FeGa12 (Im-3)

FeGa12 was built from FeAl12 (Im-3; itself a constructed crystal) by replacing Al by Ga.

How was it computed?
Structure relaxed by r2SCAN in the program VASP. Relaxed separately: PBEsol (VASP) and the machine-learned potential SevenNet-l3i5.

Computing times, on virtual CPUs of a shared Intel Xeon server
Method | k-points | One run
r2SCAN (VASP) | 6×6×6 | not given
r2SCAN (GPAW) | 6×6×6 | 4.3 min on 2 CPUs
PBEsol (VASP) | 6×6×6 | not given
SevenNet-l3i5 | n/a | 1 s on 1 CPU
PBEsol+DMFT (w2dynamics) | 6×6×6 | not given
One run is the wall time to compute the 13-atom cell from scratch, at fixed geometry with those k-points, plus any analysis of its bands, orbitals and charges, which differs between methods. DMFT's k-points and times are for primitive cells, which can have fewer atoms, and one run covers its bands and all the iterations of its loop.

The properties listed below are for a state with no moment on Fe. The density of states is a broadened average over interpolated bands, and can be 20% or more from the value at the Fermi level itself.

What does the calculation predict?
Property | r2SCAN | PBEsol | SevenNet-l3i5
Formation energy (eV/atom) | 0.082 | −0.037 | −0.011
Volume per atom (Å³) | 16.09 | 15.89 | 17.36
Density of states within 0.4 eV of E_F (states/eV per atom) | 0.35 | 0.38 | n/a

It has no band gap in r2SCAN, and the states at the Fermi level are mainly Fe d, Ga p and Ga s. Dynamical mean-field theory (PBEsol+DMFT in w2dynamics; U = 6.6 eV and J = 0.82 eV on Fe d) describes the paramagnet at 600 K. Such results depend on U and J. The paramagnet is a Fermi liquid. It has a mass enhancement of 1.3 and no large unscreened d moment.

What is known of its stability?
At 0 K, SevenNet-l3i5 finds it unstable, with imaginary vibration at the zone centre (down to 110i cm⁻¹). In r2SCAN it is unstable against its elements.

Where are the atoms?
The crystal is cubic (Im-3). Its primitive cell in extended XYZ format, in Å:
13
Lattice="3.7395 -3.7395 3.7395 -3.7395 3.7395 3.7395 -3.7395 -3.7395 -3.7395" pbc="T T T"
Ga -5.228 -1.46 0
Ga 1.488 -2.279 3.74
Ga -1.488 -2.279 3.74
Ga -2.251 -1.46 0
Ga -2.279 -3.74 -1.488
Ga -1.46 0 5.228
Ga -1.46 0 2.251
Ga -2.279 -3.74 1.488
Ga 0 -2.251 1.46
Ga -3.74 -1.488 2.279
Ga -3.74 1.488 2.279
Ga 0 -5.228 1.46
Fe 0 0 0